Relaxed structures from a DFT study of SiH2Cl2 adsorbed on bare rutile TiO2(110)

They can include metastable forms and reference structures, such as a clean host or a free molecule. Learned potentials proposed many of the starting structures, and made any amorphous part.

A slab (Cl2H14O78SiTi36), relaxed in r2SCAN+rVV10 with the first 54 atoms held:
131
Lattice="10.9719 0 0 3.3121 10.4601 0 0 0 31" pbc="T T F"
H 0.693 0.504 5
H 3.074 2.247 5
H 5.455 3.991 5
H 7.835 5.734 5
H 10.216 7.477 5
H 12.597 9.221 5
H 6.201 1.511 5.433
O 2.484 1.582 5.391
O 4.865 3.325 5.391
H 8.581 3.255 5.433
H 10.962 4.998 5.433
O 7.245 5.068 5.391
H 2.371 6.741 5.433
O 9.626 6.812 5.391
H 4.751 8.485 5.433
O 12.007 8.555 5.391
H 7.132 10.228 5.433
O 3.415 10.299 5.391
O 6.676 0.872 6.001
O 9.057 2.615 6.001
O 11.438 4.358 6.001
O 2.846 6.102 6.001
O 5.227 7.845 6.001
O 7.608 9.588 6.001
Ti 0 0 7.27
Ti 5.486 0 7.27
O 9.032 0.152 7.27
O 4.321 1.591 7.27
Ti 2.381 1.743 7.27
Ti 7.867 1.743 7.27
O 11.413 1.895 7.27
O 6.701 3.335 7.27
Ti 4.761 3.487 7.27
Ti 10.247 3.487 7.27
O 2.821 3.639 7.27
O 9.082 5.078 7.27
Ti 1.656 5.23 7.27
Ti 7.142 5.23 7.27
O 5.202 5.382 7.27
O 11.463 6.821 7.27
Ti 4.037 6.973 7.27
Ti 9.523 6.973 7.27
O 7.583 7.125 7.27
O 2.871 8.565 7.27
Ti 6.417 8.717 7.27
Ti 11.903 8.717 7.27
O 9.963 8.869 7.27
O 5.252 10.308 7.27
O 6.676 0.872 8.538
O 9.057 2.615 8.538
O 11.438 4.358 8.538
O 2.846 6.102 8.538
O 5.227 7.845 8.538
O 7.608 9.588 8.538
O 2.4 1.732 9.305
O 4.782 3.475 9.306
O 7.161 5.217 9.305
O 9.549 6.966 9.307
O 11.925 8.707 9.315
O 3.325 10.444 9.31
Ti 1.219 0.834 10.462
Ti 3.604 2.582 10.464
Ti 5.988 4.328 10.467
O 4.814 5.922 10.549
Ti 8.373 6.075 10.456
O 7.195 7.667 10.548
Ti 10.759 7.82 10.483
Ti 13.123 9.555 10.492
O 8.643 0.694 10.562
O 4.738 1.03 10.559
O 11.023 2.436 10.553
O 7.12 2.775 10.56
O 2.433 4.179 10.55
O 9.503 4.518 10.559
O 11.883 6.259 10.567
O 3.291 8.002 10.566
O 9.575 9.411 10.557
O 5.671 9.746 10.558
Ti 6.703 0.845 10.685
Ti 9.084 2.591 10.686
Ti 11.467 4.329 10.687
Ti 2.875 6.074 10.682
Ti 5.255 7.818 10.68
Ti 7.636 9.56 10.683
O 2.397 1.739 11.841
O 4.776 3.48 11.845
O 7.158 5.223 11.843
O 9.531 6.962 11.839
O 3.338 10.454 11.845
O 11.918 8.705 11.864
O 6.684 0.866 12.527
O 9.073 2.615 12.529
O 11.459 4.339 12.531
O 2.872 6.08 12.527
O 5.25 7.826 12.524
O 7.622 9.574 12.527
Ti 2.397 1.736 13.633
Ti 4.777 3.476 13.638
Ti 7.162 5.22 13.636
Ti 9.539 6.96 13.631
Ti 3.331 10.453 13.647
Ti 11.914 8.712 13.688
O 9.081 0.118 13.908
O 11.44 6.838 13.933
O 2.866 8.595 13.948
O 9.991 8.812 13.942
O 4.309 1.623 13.963
Ti 7.882 1.738 14.007
O 11.465 1.85 13.962
O 6.688 3.364 13.964
Ti 10.264 3.476 14.016
O 2.872 3.591 13.97
O 9.066 5.104 13.964
Ti 1.672 5.221 14.014
O 5.249 5.33 13.97
Ti 4.061 6.953 13.995
O 7.624 7.071 13.966
Ti 6.439 8.707 14.008
O 5.251 10.343 13.951
Ti 8.812 10.453 14.01
O 6.7 0.853 15.072
O 9.08 2.591 15.079
O 11.454 4.352 15.08
O 2.857 6.111 15.075
O 5.234 7.844 15.072
O 7.623 9.578 15.077
H 14.244 10.351 16.018
Cl 11.852 8.818 16.518
Si 13.778 9.371 17.031
H 3.638 8.171 17.128
Cl 13.703 10.357 18.8

A slab (Cl2H14O78SiTi36), relaxed in r2SCAN+rVV10 with the first 54 atoms held:
131
Lattice="10.9719 0 0 3.3121 10.4601 0 0 0 31" pbc="T T F"
H 0.693 0.504 5
H 3.074 2.247 5
H 5.455 3.991 5
H 7.835 5.734 5
H 10.216 7.477 5
H 12.597 9.221 5
H 6.201 1.511 5.433
O 2.484 1.582 5.391
O 4.865 3.325 5.391
H 8.581 3.255 5.433
H 10.962 4.998 5.433
O 7.245 5.068 5.391
H 2.371 6.741 5.433
O 9.626 6.812 5.391
H 4.751 8.485 5.433
O 12.007 8.555 5.391
H 7.132 10.228 5.433
O 3.415 10.299 5.391
O 6.676 0.872 6.001
O 9.057 2.615 6.001
O 11.438 4.358 6.001
O 2.846 6.102 6.001
O 5.227 7.845 6.001
O 7.608 9.588 6.001
Ti 0 0 7.27
Ti 5.486 0 7.27
O 9.032 0.152 7.27
O 4.321 1.591 7.27
Ti 2.381 1.743 7.27
Ti 7.867 1.743 7.27
O 11.413 1.895 7.27
O 6.701 3.335 7.27
Ti 4.761 3.487 7.27
Ti 10.247 3.487 7.27
O 2.821 3.639 7.27
O 9.082 5.078 7.27
Ti 1.656 5.23 7.27
Ti 7.142 5.23 7.27
O 5.202 5.382 7.27
O 11.463 6.821 7.27
Ti 4.037 6.973 7.27
Ti 9.523 6.973 7.27
O 7.583 7.125 7.27
O 2.871 8.565 7.27
Ti 6.417 8.717 7.27
Ti 11.903 8.717 7.27
O 9.963 8.869 7.27
O 5.252 10.308 7.27
O 6.676 0.872 8.538
O 9.057 2.615 8.538
O 11.438 4.358 8.538
O 2.846 6.102 8.538
O 5.227 7.845 8.538
O 7.608 9.588 8.538
O 2.407 1.737 9.31
O 4.779 3.474 9.315
O 7.156 5.213 9.307
O 9.544 6.962 9.304
O 11.923 8.705 9.306
O 3.333 10.449 9.305
Ti 1.236 0.843 10.462
Ti 3.614 2.584 10.492
Ti 5.98 4.317 10.482
Ti 8.365 6.062 10.457
O 7.194 7.666 10.548
Ti 10.75 7.81 10.467
O 9.575 9.409 10.549
Ti 13.135 9.555 10.464
O 8.644 0.693 10.55
O 4.741 1.029 10.566
O 11.025 2.437 10.553
O 7.121 2.772 10.567
O 2.432 4.181 10.562
O 9.499 4.516 10.559
O 4.812 5.923 10.557
O 11.881 6.261 10.56
O 3.291 8.005 10.559
O 5.671 9.746 10.558
Ti 6.707 0.84 10.681
Ti 9.088 2.583 10.687
Ti 11.466 4.329 10.686
Ti 2.875 6.072 10.685
Ti 5.258 7.815 10.683
Ti 7.637 9.557 10.679
O 2.392 1.727 11.845
O 7.163 5.229 11.839
O 9.537 6.966 11.842
O 11.918 8.71 11.845
O 3.324 10.453 11.841
O 4.78 3.478 11.864
O 6.7 0.847 12.527
O 9.08 2.595 12.531
O 11.443 4.35 12.528
O 2.86 6.099 12.527
O 5.247 7.834 12.527
O 7.629 9.567 12.524
Ti 2.394 1.732 13.648
Ti 7.161 5.22 13.631
Ti 9.539 6.96 13.636
Ti 11.921 8.706 13.638
Ti 3.326 10.451 13.633
Ti 4.776 3.483 13.688
O 4.306 1.613 13.947
O 6.705 3.369 13.933
O 2.851 3.59 13.909
O 5.26 5.346 13.943
O 9.074 0.098 13.97
Ti 7.883 1.734 14.014
O 11.452 1.84 13.962
Ti 10.264 3.477 14.016
O 9.074 5.109 13.963
Ti 1.67 5.223 14.007
O 11.45 6.851 13.964
Ti 4.052 6.966 14.01
O 7.634 7.077 13.966
O 2.857 8.593 13.962
Ti 6.433 8.703 14.008
O 10.011 8.816 13.97
O 5.231 10.328 13.95
Ti 8.823 10.44 13.995
O 6.676 0.872 15.075
O 9.07 2.606 15.08
O 11.465 4.338 15.078
O 2.869 6.081 15.072
O 5.244 7.836 15.077
O 7.618 9.59 15.072
H 2.514 1.754 16.015
Cl 4.695 3.571 16.52
Si 3.586 1.903 17.032
H 4.479 0.748 17.132
Cl 2.664 2.272 18.798

A slab (Cl2H14O78SiTi36), relaxed in r2SCAN+rVV10 with the first 54 atoms held:
131
Lattice="10.9719 0 0 3.3121 10.4601 0 0 0 31" pbc="T T F"
H 0.693 0.504 5
H 3.074 2.247 5
H 5.455 3.991 5
H 7.835 5.734 5
H 10.216 7.477 5
H 12.597 9.221 5
H 6.201 1.511 5.433
O 2.484 1.582 5.391
O 4.865 3.325 5.391
H 8.581 3.255 5.433
H 10.962 4.998 5.433
O 7.245 5.068 5.391
H 2.371 6.741 5.433
O 9.626 6.812 5.391
H 4.751 8.485 5.433
O 12.007 8.555 5.391
H 7.132 10.228 5.433
O 3.415 10.299 5.391
O 6.676 0.872 6.001
O 9.057 2.615 6.001
O 11.438 4.358 6.001
O 2.846 6.102 6.001
O 5.227 7.845 6.001
O 7.608 9.588 6.001
Ti 0 0 7.27
Ti 5.486 0 7.27
O 9.032 0.152 7.27
O 4.321 1.591 7.27
Ti 2.381 1.743 7.27
Ti 7.867 1.743 7.27
O 11.413 1.895 7.27
O 6.701 3.335 7.27
Ti 4.761 3.487 7.27
Ti 10.247 3.487 7.27
O 2.821 3.639 7.27
O 9.082 5.078 7.27
Ti 1.656 5.23 7.27
Ti 7.142 5.23 7.27
O 5.202 5.382 7.27
O 11.463 6.821 7.27
Ti 4.037 6.973 7.27
Ti 9.523 6.973 7.27
O 7.583 7.125 7.27
O 2.871 8.565 7.27
Ti 6.417 8.717 7.27
Ti 11.903 8.717 7.27
O 9.963 8.869 7.27
O 5.252 10.308 7.27
O 6.676 0.872 8.538
O 9.057 2.615 8.538
O 11.438 4.358 8.538
O 2.846 6.102 8.538
O 5.227 7.845 8.538
O 7.608 9.588 8.538
O 2.4 1.73 9.307
O 4.782 3.475 9.307
O 7.162 5.218 9.307
O 9.544 6.962 9.307
O 11.926 8.706 9.31
O 3.331 10.446 9.31
Ti 1.224 0.833 10.47
Ti 3.607 2.578 10.465
Ti 5.99 4.323 10.468
Ti 8.373 6.068 10.465
Ti 10.756 7.813 10.47
Ti 13.133 9.553 10.48
O 8.644 0.693 10.557
O 4.739 1.03 10.562
O 11.024 2.436 10.553
O 7.12 2.774 10.562
O 2.433 4.178 10.55
O 9.502 4.518 10.562
O 4.815 5.922 10.55
O 11.882 6.26 10.564
O 7.196 7.666 10.55
O 3.291 8.003 10.568
O 9.575 9.41 10.553
O 5.672 9.746 10.564
Ti 6.707 0.841 10.685
Ti 9.087 2.585 10.685
Ti 11.468 4.327 10.687
Ti 2.877 6.069 10.685
Ti 5.259 7.813 10.685
Ti 7.639 9.557 10.687
O 2.398 1.739 11.844
O 4.776 3.48 11.846
O 7.157 5.223 11.846
O 9.536 6.965 11.845
O 11.913 8.707 11.847
O 3.332 10.457 11.848
O 6.69 0.86 12.528
O 9.075 2.606 12.528
O 11.459 4.341 12.531
O 2.87 6.075 12.528
O 5.256 7.822 12.528
O 7.629 9.571 12.531
Ti 2.399 1.733 13.638
Ti 4.778 3.475 13.64
Ti 7.161 5.22 13.64
Ti 9.54 6.962 13.639
Ti 11.919 8.704 13.652
Ti 3.333 10.45 13.653
O 9.076 0.105 13.932
O 2.865 8.585 13.92
O 4.312 1.621 13.962
Ti 7.88 1.738 14.007
O 11.466 1.847 13.961
O 6.69 3.363 13.963
Ti 10.266 3.475 14.015
O 2.872 3.588 13.971
O 9.069 5.104 13.962
Ti 1.674 5.218 14.016
O 5.251 5.328 13.972
O 11.447 6.844 13.953
Ti 4.06 6.955 14.006
O 7.629 7.071 13.972
Ti 6.437 8.705 14.016
O 10.006 8.812 13.962
O 5.248 10.339 13.952
Ti 8.816 10.448 14.016
O 6.704 0.852 15.076
O 9.08 2.592 15.076
O 11.455 4.347 15.079
O 2.857 6.105 15.076
O 5.232 7.845 15.076
O 7.625 9.578 15.08
H 12.139 8.845 16.036
H 14.135 10.294 16.01
Si 13.142 9.576 16.853
Cl 8.858 0.485 17.972
Cl 3.166 8.23 17.981

A slab (Cl2H14O78SiTi36), relaxed in r2SCAN+rVV10 with the first 54 atoms held:
131
Lattice="10.9719 0 0 3.3121 10.4601 0 0 0 31" pbc="T T F"
H 0.693 0.504 5
H 3.074 2.247 5
H 5.455 3.991 5
H 7.835 5.734 5
H 10.216 7.477 5
H 12.597 9.221 5
H 6.201 1.511 5.433
O 2.484 1.582 5.391
O 4.865 3.325 5.391
H 8.581 3.255 5.433
H 10.962 4.998 5.433
O 7.245 5.068 5.391
H 2.371 6.741 5.433
O 9.626 6.812 5.391
H 4.751 8.485 5.433
O 12.007 8.555 5.391
H 7.132 10.228 5.433
O 3.415 10.299 5.391
O 6.676 0.872 6.001
O 9.057 2.615 6.001
O 11.438 4.358 6.001
O 2.846 6.102 6.001
O 5.227 7.845 6.001
O 7.608 9.588 6.001
Ti 0 0 7.27
Ti 5.486 0 7.27
O 9.032 0.152 7.27
O 4.321 1.591 7.27
Ti 2.381 1.743 7.27
Ti 7.867 1.743 7.27
O 11.413 1.895 7.27
O 6.701 3.335 7.27
Ti 4.761 3.487 7.27
Ti 10.247 3.487 7.27
O 2.821 3.639 7.27
O 9.082 5.078 7.27
Ti 1.656 5.23 7.27
Ti 7.142 5.23 7.27
O 5.202 5.382 7.27
O 11.463 6.821 7.27
Ti 4.037 6.973 7.27
Ti 9.523 6.973 7.27
O 7.583 7.125 7.27
O 2.871 8.565 7.27
Ti 6.417 8.717 7.27
Ti 11.903 8.717 7.27
O 9.963 8.869 7.27
O 5.252 10.308 7.27
O 6.676 0.872 8.538
O 9.057 2.615 8.538
O 11.438 4.358 8.538
O 2.846 6.102 8.538
O 5.227 7.845 8.538
O 7.608 9.588 8.538
O 2.4 1.719 9.303
O 4.806 3.482 9.307
O 7.176 5.228 9.334
O 9.534 6.954 9.341
O 11.907 8.677 9.314
O 3.34 10.444 9.305
Ti 3.61 2.613 10.434
Ti 13.09 9.565 10.437
O 8.642 0.7 10.51
Ti 1.209 0.857 10.467
Ti 9.051 2.593 10.486
O 2.419 4.181 10.521
Ti 6.006 4.377 10.49
Ti 11.461 4.358 10.526
Ti 2.876 6.1 10.547
Ti 10.692 7.813 10.516
O 4.758 1.029 10.572
O 11.024 2.441 10.552
O 7.132 2.763 10.565
O 9.511 4.495 10.569
O 4.805 5.93 10.562
Ti 8.358 6.099 10.578
O 11.892 6.246 10.567
O 7.186 7.677 10.591
O 3.285 7.984 10.562
O 9.57 9.418 10.581
O 5.677 9.738 10.57
Ti 6.689 0.853 10.674
Ti 5.246 7.842 10.678
Ti 7.62 9.58 10.653
O 2.405 1.734 11.844
O 4.731 3.488 11.841
O 7.168 5.206 11.901
O 9.551 6.943 11.917
O 11.927 8.755 11.852
O 3.325 10.443 11.852
O 9.06 2.52 12.489
O 11.463 4.352 12.537
O 2.876 6.064 12.539
O 6.738 0.857 12.577
O 5.217 7.845 12.564
O 7.626 9.61 12.561
Ti 10.313 3.291 13.504
Ti 2.432 1.715 13.623
Ti 4.749 3.474 13.619
Ti 11.933 8.747 13.634
Ti 3.335 10.418 13.634
O 6.647 3.309 13.829
Ti 7.057 5.246 13.756
Ti 1.794 5.345 13.824
O 11.521 6.864 13.841
Ti 9.568 7.047 13.807
O 5.204 5.335 13.945
O 7.634 7.07 13.897
O 9.105 0.155 14.021
O 4.31 1.62 13.978
Ti 7.804 1.723 14.02
O 11.454 1.862 13.95
O 2.789 3.581 14.008
Ti 4.087 7.024 14.037
O 2.868 8.595 13.983
Ti 6.456 8.716 14.002
O 10.033 8.86 13.976
O 5.239 10.344 14.009
Ti 8.783 10.454 14.007
O 9.144 5.032 14.099
O 6.688 0.894 15.111
O 9.095 2.85 15.062
O 2.842 6.089 15.064
O 5.277 7.827 15.105
O 7.644 9.565 15.091
O 11.186 4.337 15.208
H 11.663 3.795 15.849
Si 9.371 4.437 15.758
Cl 7.221 4.881 16.251
Cl 9.756 6.73 16.267
H 9.697 4.078 17.146

A slab (Cl2H14O78SiTi36, net moment 1 μB), relaxed in r2SCAN+rVV10 with the first 54 atoms held:
131
Lattice="10.9719 0 0 3.3121 10.4601 0 0 0 31" pbc="T T F"
H 0.693 0.504 5
H 3.074 2.247 5
H 5.455 3.991 5
H 7.835 5.734 5
H 10.216 7.477 5
H 12.597 9.221 5
H 6.201 1.511 5.433
O 2.484 1.582 5.391
O 4.865 3.325 5.391
H 8.581 3.255 5.433
H 10.962 4.998 5.433
O 7.245 5.068 5.391
H 2.371 6.741 5.433
O 9.626 6.812 5.391
H 4.751 8.485 5.433
O 12.007 8.555 5.391
H 7.132 10.228 5.433
O 3.415 10.299 5.391
O 6.676 0.872 6.001
O 9.057 2.615 6.001
O 11.438 4.358 6.001
O 2.846 6.102 6.001
O 5.227 7.845 6.001
O 7.608 9.588 6.001
Ti 0 0 7.27
Ti 5.486 0 7.27
O 9.032 0.152 7.27
O 4.321 1.591 7.27
Ti 2.381 1.743 7.27
Ti 7.867 1.743 7.27
O 11.413 1.895 7.27
O 6.701 3.335 7.27
Ti 4.761 3.487 7.27
Ti 10.247 3.487 7.27
O 2.821 3.639 7.27
O 9.082 5.078 7.27
Ti 1.656 5.23 7.27
Ti 7.142 5.23 7.27
O 5.202 5.382 7.27
O 11.463 6.821 7.27
Ti 4.037 6.973 7.27
Ti 9.523 6.973 7.27
O 7.583 7.125 7.27
O 2.871 8.565 7.27
Ti 6.417 8.717 7.27
Ti 11.903 8.717 7.27
O 9.963 8.869 7.27
O 5.252 10.308 7.27
O 6.676 0.872 8.538
O 9.057 2.615 8.538
O 11.438 4.358 8.538
O 2.846 6.102 8.538
O 5.227 7.845 8.538
O 7.608 9.588 8.538
O 2.397 1.725 9.303
O 4.8 3.487 9.306
O 7.173 5.233 9.333
O 9.531 6.958 9.339
O 11.904 8.683 9.313
O 3.336 10.449 9.304
Ti 3.611 2.611 10.436
Ti 13.091 9.564 10.438
O 8.641 0.702 10.512
Ti 1.209 0.856 10.468
Ti 9.051 2.594 10.486
O 2.418 4.183 10.523
Ti 6.006 4.377 10.489
Ti 11.46 4.359 10.526
Ti 2.875 6.098 10.549
Ti 10.692 7.813 10.516
O 4.755 1.034 10.572
O 11.023 2.443 10.553
O 7.128 2.768 10.563
O 9.507 4.499 10.568
O 4.805 5.932 10.563
Ti 8.358 6.1 10.578
O 11.889 6.251 10.565
O 7.185 7.679 10.592
O 3.281 7.988 10.561
O 9.568 9.419 10.583
O 5.673 9.743 10.567
Ti 6.689 0.853 10.677
Ti 5.245 7.842 10.68
Ti 7.619 9.581 10.656
O 2.403 1.736 11.843
O 4.73 3.492 11.84
O 7.166 5.209 11.899
O 9.549 6.946 11.915
O 11.925 8.757 11.851
O 3.324 10.446 11.85
O 9.059 2.525 12.489
O 11.459 4.355 12.535
O 2.874 6.067 12.54
O 6.736 0.86 12.578
O 5.213 7.849 12.564
O 7.624 9.614 12.561
Ti 10.311 3.295 13.505
Ti 2.429 1.72 13.623
Ti 4.748 3.478 13.618
Ti 11.932 8.751 13.634
Ti 3.331 10.42 13.634
O 6.647 3.313 13.829
Ti 7.054 5.249 13.755
Ti 1.791 5.349 13.825
O 11.516 6.864 13.841
Ti 9.566 7.053 13.808
O 11.451 1.865 13.95
O 5.201 5.34 13.945
O 7.631 7.074 13.896
O 9.102 0.161 14.021
O 4.307 1.623 13.979
Ti 7.803 1.727 14.022
O 2.785 3.585 14.007
Ti 4.085 7.027 14.038
O 2.867 8.597 13.985
Ti 6.454 8.72 14.002
O 10.029 8.864 13.977
O 5.237 10.348 14.008
Ti 8.781 10.458 14.009
O 9.141 5.037 14.1
O 6.685 0.899 15.112
O 9.093 2.854 15.063
O 2.838 6.093 15.064
O 5.275 7.831 15.105
O 7.641 9.569 15.092
O 11.184 4.341 15.209
H 11.66 3.798 15.848
Si 9.367 4.442 15.758
Cl 7.217 4.886 16.251
Cl 9.752 6.735 16.267
H 9.695 4.084 17.146
